Relaxed structures from a DFT study of the reaction Co(CO)4* → Co(CO)3* + CO* on Si-terminated CoSi2(111) precovered with 3.6 CO per nm²

They can include metastable forms and reference structures, such as a clean host or a free molecule. Learned potentials proposed many of the starting structures, and made any amorphous part.

A slab (C4Co36O4Si72), relaxed in rev-vdW-DF2 with the first 54 atoms held:
116
Lattice="11.3475 0 0 -5.6737 9.8272 0 0 0 27.5" pbc="T T F"
Si 0 2.184 6
Si 3.783 2.184 6
Si 7.565 2.184 6
Si -1.891 5.46 6
Si 1.891 5.46 6
Si 5.674 5.46 6
Si -3.782 8.735 6
Si 0 8.735 6
Si 3.783 8.735 6
Co 1.891 1.092 6.772
Co 5.674 1.092 6.772
Co 9.456 1.092 6.772
Co 0 4.368 6.772
Co 3.783 4.368 6.772
Co 7.565 4.368 6.772
Co -1.891 7.643 6.772
Co 1.891 7.643 6.772
Co 5.674 7.643 6.772
Si 0 0 7.544
Si 3.783 0 7.544
Si 7.565 0 7.544
Si -1.891 3.276 7.544
Si 1.891 3.276 7.544
Si 5.674 3.276 7.544
Si -3.783 6.552 7.544
Si 0 6.552 7.544
Si 3.783 6.552 7.544
Si 1.891 1.092 9.088
Si 5.674 1.092 9.088
Si 9.456 1.092 9.088
Si 0 4.368 9.088
Si 3.783 4.368 9.088
Si 7.565 4.368 9.088
Si -1.891 7.643 9.088
Si 1.891 7.643 9.088
Si 5.674 7.643 9.088
Co 0 0 9.861
Co 3.783 0 9.861
Co 7.565 0 9.861
Co -1.891 3.276 9.861
Co 1.891 3.276 9.861
Co 5.674 3.276 9.861
Co -3.783 6.552 9.861
Co 0 6.552 9.861
Co 3.783 6.552 9.861
Si 0 2.184 10.633
Si 3.783 2.184 10.633
Si 7.565 2.184 10.633
Si -1.891 5.46 10.633
Si 1.891 5.46 10.633
Si 5.674 5.46 10.633
Si -3.782 8.735 10.633
Si 0 8.735 10.633
Si 3.783 8.735 10.633
Si 7.539 0.015 12.173
Si -1.903 3.297 12.161
Si 1.863 3.292 12.182
Si 5.677 3.274 12.167
Si -0.024 6.551 12.161
Si 3.785 6.572 12.177
Si 7.551 6.56 12.151
Si -1.888 9.825 12.167
Si 5.657 9.815 12.178
Co -0.033 2.178 12.949
Co 3.772 2.19 12.91
Co 1.88 5.491 12.949
Co 5.682 5.457 12.948
Co -3.776 8.729 12.948
Co 7.573 2.202 12.997
Co -1.925 5.479 12.992
Co -0.011 8.72 12.996
Co 3.749 8.755 13
Si 1.879 1.099 13.676
Si 5.656 1.103 13.693
Si 9.442 1.103 13.748
Si -0.013 4.375 13.685
Si 3.771 4.375 13.676
Si 7.549 4.379 13.723
Si 5.665 7.649 13.694
Si -1.908 7.652 13.723
Si 1.874 7.651 13.747
Si -0.017 2.169 15.231
Si 3.736 2.211 15.171
Si 5.675 5.43 15.221
Si 1.896 5.481 15.23
Si -3.755 8.75 15.221
Si 7.55 2.24 15.28
Si -1.957 5.497 15.265
Si -0.056 8.722 15.278
Si 3.75 8.754 15.291
Co 1.867 1.103 16.002
Co 5.647 1.108 16.005
Co -0.022 4.38 15.991
Co 3.761 4.384 16.002
Co 5.655 7.655 16.006
Co 9.43 1.103 16.363
Co 7.546 4.378 16.372
Co -1.907 7.655 16.371
Co 1.868 7.661 16.362
Si 7.452 0.066 16.618
Si -1.817 3.335 16.632
Si 1.881 3.282 16.641
Si -0.013 6.457 16.629
Si 7.454 6.617 16.649
Si 3.749 0.135 16.67
Si 5.541 3.237 16.67
Si 3.854 6.504 16.652
Si -5.596 9.79 16.652
C 9.452 1.055 18.11
C 7.522 4.337 18.117
C -1.863 7.697 18.117
C 1.911 7.664 18.109
O 9.454 1.028 19.271
O 7.519 4.317 19.279
O -1.832 7.711 19.278
O 1.928 7.673 19.27
